Relaxed structures: amorphous Si64Al28Zr8 oxynitride with 35% N

A learned potential made each cell by melting and quenching, and DFT then relaxed it at 0 K.

A cell of the glass, with its volume free (Al11N21O39Si24Zr3), relaxed in r2SCAN+rVV10:
98
Lattice="10.6048 0 0 0 10.6048 0 0 0 10.6048" pbc="T T T"
O 3.282 3.538 0.176
N 4.774 8.907 0.211
O 7.084 2.832 0.25
Al 4.397 7.054 0.369
Si 8.569 10.199 0.373
Si 7.323 6.047 0.513
Zr 4.916 2.563 0.609
Si 8.678 2.617 0.699
Si 2.257 4.748 0.708
Si 9.977 5.173 1.002
O 8.793 1.049 1.082
N 8.057 8.785 1.136
N 9.605 3.638 1.681
N 4.081 0.599 1.761
Al 4.68 9.371 1.991
N 7.226 5.766 2.106
O 3.142 8.526 2.149
O 4.496 6.248 2.231
O 10.26 6.22 2.186
N 2.168 4.731 2.388
N 4.862 3.591 2.472
Si 6.019 6.595 2.819
O 6.052 8.391 2.771
Si 7.759 8.835 2.763
O 6.993 2.012 2.977
Si 3.74 4.825 2.965
O 2.001 2.066 3.069
O 0.556 8.453 3.089
Si 3.261 1.041 3.252
Zr 0.4 3.161 3.298
O 9.788 1.621 3.387
Si 2.138 8.713 3.377
Si 10.202 7.182 3.492
O 7.825 10.278 3.482
Si 8.254 1.22 3.721
Si 5.705 2.748 3.697
N 8.578 7.753 3.816
N 2.532 10.261 4.019
N 4.474 1.715 4.362
N 6.105 6.515 4.482
O 2.531 7.612 4.506
O 3.887 5.092 4.606
O 0.112 6.381 4.786
O 6.368 3.625 4.895
Si 7.687 6.933 5.025
N 8.155 1.631 5.353
N 10.557 3.498 5.523
N 8.364 5.498 5.531
Si 4.905 6.008 5.501
O 0.308 10.315 5.576
Si 1.949 10.464 5.625
Si 7.244 4.383 6.039
Si 4.169 1.616 6.068
Al 10.13 5.334 6.056
Si 2.715 7.716 6.103
Si 9.217 2.603 6.227
N 2.473 1.342 6.265
O 7.278 7.771 6.343
O 4.224 7.165 6.36
O 2.612 9.269 6.527
O 5.328 0.567 6.624
Al 7.121 0.79 6.58
O 5.805 5.129 6.721
Al 1.227 2.603 6.786
O 4.381 3.007 6.898
Si 10.014 10.483 6.934
O 1.704 6.813 6.954
N 8.39 10.067 6.974
O 10.195 1.569 7.182
N 8.127 3.527 7.217
Si 7.576 8.73 7.571
Si 4.844 4.211 7.843
O 10.107 5.592 7.956
O 0.347 9.761 8.005
N 1.356 3.776 8.111
O 6.996 1.44 8.23
O 3.753 5.278 8.192
O 6.147 9.146 8.299
Zr 1.881 5.729 8.611
O 8.294 7.971 8.812
Al 5.923 0.238 8.874
Al 7.436 2.984 8.912
O 5.791 3.742 9.039
Al 10.44 3.993 9.068
Al 9.547 6.821 9.148
O 0.491 7.637 9.495
Si 0.634 9.283 9.523
O 4.566 0.945 9.727
O 9.168 2.897 9.676
O 2.031 9.846 10.052
O 7.184 10.352 10.101
Al 6.549 8.551 10.178
N 6.086 6.723 10.277
O 10.005 9.961 10.306
N 8.831 5.731 10.446
N 0.714 4.844 10.528
O 2.95 6.118 10.585
Al 3.579 10.339 10.603

A cell of the glass, with its volume free (Al11N21O39Si24Zr3), relaxed in r2SCAN+rVV10:
98
Lattice="10.4203 0 0 0 10.4203 0 0 0 10.4203" pbc="T T T"
O 1.395 2.316 0.2
Si 6.088 9.694 0.197
Al 9.311 9.731 0.257
N 2.554 4.703 0.535
O 4.4 6.787 0.485
N 4.96 0.448 0.742
O 8.218 4.43 0.739
Si 1.365 0.804 0.824
O 6.816 2.249 0.761
Si 0.001 7.054 0.924
O 9.012 8.045 1.142
O 10.269 0.426 1.179
Si 7.496 7.344 1.386
O 4.161 2.739 1.507
O 0.159 5.583 1.556
N 6.291 8.57 1.571
O 1.038 7.93 1.774
Si 3.228 4.021 1.985
O 3.502 8.791 2.031
Si 3.809 10.359 1.97
O 2.393 0.741 2.103
Si 8.106 4.578 2.354
Al 4.467 7.369 2.36
O 7.742 6.214 2.527
Zr 6.186 1.73 2.612
O 4.524 4.897 2.598
Si 0.475 4.86 2.986
N 9.474 3.965 3.109
N 6.926 3.678 3.197
N 1.949 3.862 3.202
Si 6.104 9.351 3.189
N 7.461 10.388 3.15
N 4.868 0.213 3.354
Al 1.636 7.591 3.411
O 3.184 6.716 3.459
Si 5.454 4.21 3.82
N 5.647 7.902 3.878
O 4.827 2.706 4.131
N 0.687 6.076 4.104
O 10.281 10.161 4.178
Si 8.701 10.373 4.251
Al 9.021 3.293 4.688
O 8.601 1.538 4.88
Si 1.788 3.36 4.915
Al 4.117 1.132 4.96
Al 3.422 5.822 5.007
O 2.402 1.859 5.147
N 5.295 5.335 5.05
N 1.452 8.194 5.225
Si 5.602 7.019 5.29
O 9.231 7.424 5.328
O 3.266 10.029 5.354
O 0.233 3.249 5.484
Si 0.326 6.903 5.502
Zr 1.232 0.026 5.762
N 8.144 9.722 5.869
O 8.278 4.185 6.017
N 2.496 4.548 5.964
O 4.058 7.241 6.033
Al 2.952 8.578 6.292
O 5.109 1.343 6.416
N 6.866 7.031 6.358
Si 8.188 8.066 6.38
Si 8.591 0.806 6.484
Al 6.993 5.182 6.774
O 10.12 1.059 6.988
N 0.363 6.022 7.131
N 7.714 1.947 7.243
Si 6.065 2.176 7.343
O 5.757 3.828 7.313
Si 1.734 4.997 7.41
N 1.921 9.489 7.507
Zr 9.365 3.245 7.713
O 8.838 7.799 7.86
Si 9.526 6.416 8.342
N 8.286 5.092 8.428
O 2.955 5.44 8.446
O 5.271 6.215 8.439
O 1.139 3.768 8.459
Al 4.656 4.546 8.579
O 6.018 1.737 8.971
Si 1.54 9.182 9.108
O 3.682 3.027 9.208
O 5.513 8.735 9.409
O 8.845 2.403 9.462
O 10.377 9.18 9.463
O 2.154 7.75 9.583
Si 5.544 7.145 9.712
Si 2.17 3.458 9.831
O 10.2 6.531 9.803
Si 7.525 1.562 9.869
O 5.894 4.2 9.879
Si 7.348 5.004 9.938
Al 2.855 6.313 10.107
O 2.134 10.334 10.127
N 7.641 10.328 10.179
N 7.033 6.637 10.348
Al 4.985 2.298 10.406

A cell of the glass, with its volume free (Al10N22O40Si26Zr3), relaxed in r2SCAN+rVV10:
101
Lattice="10.7617 0 0 0 10.7617 0 0 0 10.7617" pbc="T T T"
N 9.463 9.959 0.058
O 5.692 7.297 0.413
Si 7.332 2.087 0.788
Si 4.268 7.882 0.904
O 4.571 9.51 0.865
Zr 2.995 0.117 0.966
O 9.074 1.682 1.044
N 7.046 0.406 1.079
Si 3.452 3.456 1.087
N 4.932 4.314 1.198
Si 10.503 2.586 1.305
Si 8.694 10.734 1.3
N 2.046 4.358 1.423
O 9.835 7.86 1.536
O 1.429 9.795 1.689
N 3.554 1.934 1.753
N 7.335 3.381 1.965
N 0.701 1.563 2.27
O 10 3.666 2.408
O 3.865 7.498 2.384
Si 5.812 3.886 2.644
O 8.733 5.801 2.643
Si 9.982 6.829 2.71
Si 0.47 10.665 2.663
N 9.489 10.317 2.788
Si 8.554 4.189 2.865
O 0.676 6.324 2.993
O 3.746 10.72 3.118
Al 1.702 4.97 3.158
Si 3.984 1.622 3.35
O 6.046 5.208 3.626
N 5.154 2.786 3.762
Al 3.862 7.026 4.018
Al 1.182 2.122 4.065
O 3.251 5.35 4.057
O 7.389 8.995 4.098
Si 8.953 9.403 4.106
O 9.669 7.762 4.153
N 1.171 10.599 4.232
O 1.061 3.864 4.424
O 8.103 3.983 4.422
Al 2.858 9.855 4.442
O 2.908 2.124 4.5
O 5.247 7.55 4.926
Si 6.978 5.028 5.034
O 2.829 8.147 5.026
Si 6.712 8.031 5.252
Zr 4.146 3.952 5.375
N 7.651 6.599 5.443
O 0.153 1.826 5.528
O 9.937 5.321 5.472
N 9.534 10.017 5.545
Si 0.232 0.193 5.613
Si 9.327 6.737 5.561
O 3.875 10.604 5.606
Al 0.2 4.048 6.083
N 5.98 4.46 6.251
O 6.816 8.911 6.625
O 1.265 5.339 6.813
O 9.995 7.583 6.826
Al 3.25 7.709 6.782
N 3.813 5.943 6.962
Si 10.002 9.255 7.021
N 0.763 10.114 7.025
Si 4.217 10.729 7.121
O 3.265 3.448 7.302
O 5.348 1.046 7.516
O 4.47 9.095 7.572
O 10.422 3.494 7.695
Si 2.622 4.959 7.719
Al 5.458 5.538 7.682
O 2.951 0.671 7.928
N 2.003 7.813 8.027
Si 6.077 8.65 8.059
O 9.083 9.678 8.223
Al 0.714 6.532 8.287
Si 1.496 0.079 8.419
N 6.214 7.023 8.508
Zr 4.586 2.28 8.909
Si 10.286 2.563 8.999
N 0.393 1.098 9.061
O 5.081 4.439 9.104
O 8.81 1.861 9.202
N 1.781 5.19 9.196
Al 9.473 0.219 9.299
O 6.38 9.622 9.291
Si 1.843 8.23 9.635
O 1.988 9.904 9.74
N 0.214 7.641 9.809
Si 6.85 6.872 10.095
O 4.398 0.718 10.191
N 6.327 2.601 10.287
O 2.97 3.104 10.256
O 8.263 7.592 10.269
N 0.072 3.327 10.537
Si 1.571 4.181 10.502
Si 5.939 4.229 10.525
O 7.133 5.305 10.454
O 3.009 7.691 10.664
Si 9.685 8.256 10.71
Al 5.786 10.456 10.684

A cell of the glass, with its volume free (Al11N21O39Si24Zr3), relaxed in r2SCAN+rVV10:
98
Lattice="10.489 0 0 0 10.489 0 0 0 10.489" pbc="T T T"
Si 1.994 0.231 0.038
Zr 8.042 6.979 0.1
O 0.522 10.274 0.142
N 8.587 0.983 0.155
O 2.488 1.836 0.217
Si 6.006 9.001 0.165
Si 9.579 4.448 0.402
Al 9.371 9.835 0.46
N 5.376 3.136 0.698
N 9.893 6.092 0.672
O 2.37 6.894 0.683
O 7.663 8.832 0.714
Si 4.005 6.71 0.775
Zr 4.557 1.314 0.864
N 8.052 3.825 0.974
N 4.997 8.035 1.015
Si 8.824 2.197 1.267
N 10.454 3.15 1.278
O 2.845 10.176 1.31
Si 0.949 6.585 1.397
O 4.384 5.523 1.855
O 0.644 8.059 1.975
Si 4.922 4.019 2.094
O 7.627 6.533 2.325
O 1.162 5.496 2.527
O 9.715 9.916 2.453
O 3.609 3.09 2.575
O 4.736 0.561 2.702
O 8.357 1.607 2.734
Al 7.733 4.679 2.701
Al 3.029 10.27 3.048
Al 0.406 4.095 3.119
N 7.216 9.379 3.195
N 6.189 3.928 3.254
Si 0.148 8.741 3.335
Si 8.445 0.084 3.351
Si 7.779 7.779 3.478
O 9.175 4.253 3.76
Al 5.621 10.005 3.805
O 2.437 1.193 4.042
Si 3.069 2.758 4.081
N 9.445 7.8 4.081
O 4.034 9.186 4.124
N 1.495 9.369 4.229
N 1.641 3.684 4.438
O 9.043 0.193 4.819
Si 5.724 3.811 4.903
O 7.258 7.292 4.959
O 6.126 0.482 5.132
O 5.077 5.313 5.082
Si 2.828 8.581 5.112
N 4.37 2.748 5.178
Al 1.611 0.529 5.561
Al 8.793 4.106 5.585
Si 8.805 7.26 5.638
N 3.019 7.143 5.749
N 7.041 3.405 5.966
Si 1.812 3.961 6.112
O 9.007 5.748 6.083
Si 4.068 5.948 6.191
O 2.759 9.828 6.404
Al 9.062 10.19 6.463
Si 6.106 0.165 6.684
N 1.873 2.228 6.662
N 9.394 2.701 6.707
O 0.212 0.385 6.778
N 3.188 4.622 6.821
O 5.861 9.056 6.79
N 9.227 8.391 6.863
O 0.59 4.563 6.986
Si 7.786 2.403 7.152
Zr 3.963 2.72 7.248
N 7.652 0.591 7.408
Si 0.295 1.965 7.388
N 5.281 6.421 7.409
O 5.048 1.036 7.526
Si 5.377 8.016 7.909
Si 2.626 9.314 8.008
Si 10.19 8.05 8.23
O 1.186 8.667 8.162
O 3.901 8.461 8.405
Si 0.361 4.973 8.531
O 10.47 6.506 8.461
O 5.186 3.866 8.556
O 7.347 2.62 8.788
Si 5.281 5.468 8.784
O 0.414 1.998 8.971
O 2.676 0.052 9.056
O 6.417 8.149 9.195
O 9.508 4.299 9.253
Al 7.307 0.89 9.364
O 1.506 4.453 9.56
O 6.776 5.495 9.647
O 9.389 8.483 9.619
O 4.209 5.981 9.821
Al 6.67 3.711 10.042
N 5.828 0.151 10.235
Al 1.166 2.885 10.271

A cell of the glass, with its volume free (Al11N21O39Si24Zr3), relaxed in r2SCAN+rVV10:
98
Lattice="10.3865 0 0 0 10.3865 0 0 0 10.3865" pbc="T T T"
N 3.574 2.402 0.004
O 8.563 3.558 0.014
O 4.362 6.603 0.129
Si 3.996 0.964 0.712
Si 5.531 7.477 0.838
Al 1.084 10.051 0.751
Zr 9.994 4.547 0.916
O 1.288 5.792 0.901
N 1.864 8.312 0.87
N 0.919 2.917 1.065
Si 3.329 9.128 1.051
O 5.543 1.042 1.194
O 5.546 4.06 1.286
O 6.655 6.636 1.588
O 4.717 8.557 1.723
N 2.833 0.241 1.834
O 8.919 8.139 1.79
N 10.304 0.215 2.066
Si 0.323 1.924 2.286
O 9.022 5.581 2.321
O 7.663 10.271 2.287
Si 8.078 6.858 2.372
Si 6.406 0.839 2.536
Zr 2.197 6.457 2.598
O 9.458 2.911 2.719
Si 9.054 9.545 2.665
Si 5.525 3.594 2.828
O 4.059 6.509 2.996
N 6.792 2.384 3.115
O 4.102 2.922 3.217
O 1.433 1.972 3.497
O 5.524 0.045 3.605
Al 2.349 0.377 3.726
Si 8.295 2.604 3.839
O 7.357 7.073 3.832
O 1.11 7.591 3.813
O 1.918 4.692 3.859
N 5.925 4.778 3.964
Al 5.532 6.549 3.967
O 3.208 9.267 4.18
Al 2.787 2.907 4.33
N 9.173 8.828 4.306
O 8.822 1.148 4.432
Si 4.745 9.474 4.574
Si 0.398 8.634 4.762
O 0.813 10.263 4.793
N 8.319 3.756 5.095
O 3.023 1.288 5.155
N 5.451 8.016 5.18
Si 6.779 4.468 5.353
Si 1.809 5.034 5.462
Si 9.922 0.781 5.571
Zr 7.873 7.854 5.726
O 2.633 6.353 5.797
O 2.727 3.768 6.011
O 0.292 4.897 5.995
O 6.783 5.963 6.129
O 4.914 10.183 6.091
Si 9.567 3.703 6.313
N 10.33 2.189 6.371
O 0.877 8.278 6.382
Al 3.286 0.444 6.709
N 5.88 3.861 6.671
O 6.841 1.306 6.813
Si 5.075 8.574 6.817
N 9.366 9.996 6.788
O 9.019 6.874 7.082
Al 2.369 7.47 7.065
O 3.425 8.905 7.19
O 1.486 0.239 7.443
O 4.169 1.908 7.526
Si 5.818 2.351 7.48
N 6.779 8.869 7.519
Si 5.866 5.33 7.624
Si 0.364 9.375 7.585
Al 7.859 0.207 7.664
Al 3.136 3.449 7.764
N 8.838 4.09 7.829
N 5.008 7.01 7.866
Al 0.481 1.723 8.133
Si 8.803 5.765 8.31
N 1.574 3.119 8.63
O 8.886 1.464 8.678
N 4.406 4.647 8.667
N 7.134 5.992 8.734
N 2.268 6.659 8.659
Si 6.516 7.59 8.664
N 6.415 2.677 9.049
Si 8.111 2.936 9.001
Si 3.818 6.234 9.016
O 0.306 8.675 9.016
O 9.83 6.058 9.58
O 1.143 0.916 9.864
Al 1.029 7.122 9.935
Si 1.887 2.449 10.148
Al 5.088 3.474 10.122
O 6.34 8.312 10.082
O 3.898 9.983 10.116

A cell of the glass, with its volume free (Al11N21O41Si25Zr3), relaxed in r2SCAN+rVV10:
101
Lattice="10.6212 0 0 0 10.6212 0 0 0 10.6212" pbc="T T T"
Si 0.844 0.456 0.002
O 0.402 8.571 0.032
N 5.137 1.7 0.061
Si 7.176 9.312 0.222
N 9.894 3.639 0.284
Si 0.996 3.462 0.529
O 3.353 3.697 0.479
Al 3.452 1.976 0.706
O 6.71 7.814 0.742
O 7.637 5.281 1.426
O 7.673 10.236 1.407
O 7.303 2.804 1.512
O 9.06 7.333 1.62
N 0.835 0.139 1.705
Al 8.739 3.909 1.668
Si 7.467 6.825 1.769
O 2.799 8.707 1.798
N 1.104 3.079 2.221
O 4.443 6.793 2.151
O 5.104 4.047 2.287
N 3.148 1.287 2.429
Si 1.447 9.328 2.445
Si 4.185 8.298 2.559
N 5.204 9.625 2.642
Si 6.133 2.938 2.727
Si 1.437 1.493 2.787
O 0.396 8.205 2.802
O 0.176 5.585 2.863
O 5.776 1.353 3.027
Al 5.31 5.609 3.035
Si 10.059 6.979 3.011
Al 7.046 10.488 3.025
Si 4.386 0.429 3.155
O 6.776 6.891 3.245
O 9.193 3.598 3.41
Al 0.349 4.02 3.644
O 8.277 1.192 3.657
O 1.937 9.722 3.955
O 9.068 7.011 4.239
N 6.719 3.46 4.257
N 0.656 1.388 4.367
Si 8.211 2.677 4.411
O 3.801 8.044 4.432
O 7.789 9.538 4.366
O 4.107 0.139 4.765
N 4.989 5.445 4.801
Al 7.599 7.815 4.812
Si 3.084 9.524 5.048
Zr 9.412 0.23 5.253
N 0.716 3.872 5.503
Si 5.657 4.054 5.536
Si 4.652 6.933 5.505
O 10.324 9.092 5.527
Si 1.075 2.189 5.83
O 6.034 7.816 5.792
N 8.513 2.258 5.978
O 4.648 2.843 5.954
O 10.587 6.402 6.514
O 8.347 7.822 6.598
Si 10.009 7.929 6.623
O 2.7 9.405 6.566
Si 0.514 4.894 6.85
O 3.802 6.675 6.8
O 0.007 1.375 6.944
N 2.318 1.842 6.955
O 6.426 4.371 6.965
Si 3.928 2.199 7.282
O 8.475 10.514 7.429
O 1.81 5.07 7.772
Zr 8.768 2.15 7.9
Zr 6.769 8.384 7.906
N 4.634 0.757 7.965
O 10.176 4.049 8.011
Al 3.517 9.916 8.029
N 10.446 8.714 8.088
Al 1.245 1.186 8.35
O 4.682 8.609 8.271
Al 4.47 6.874 8.387
O 3.936 3.322 8.454
Si 6.71 4.898 8.495
N 6.372 6.557 8.489
Si 9.359 9.909 8.692
O 1.933 7.36 8.935
O 7.075 1.578 9.085
N 7.979 3.945 9.125
Si 2.1 5.766 9.205
Si 1.119 8.697 9.183
N 1.999 10.181 9.243
N 10.17 0.602 9.439
Si 5.601 0.81 9.356
Si 9.511 4.573 9.522
N 3.718 5.784 9.565
O 9.555 6.174 9.609
N 8.356 8.877 9.666
Si 4.127 4.202 9.802
O 5.777 4.274 9.82
O 6.075 9.887 9.773
N 1.642 1.975 10.324
O 1.268 4.924 10.321
Al 6.69 2.811 10.395
Al 9.544 7.655 10.467
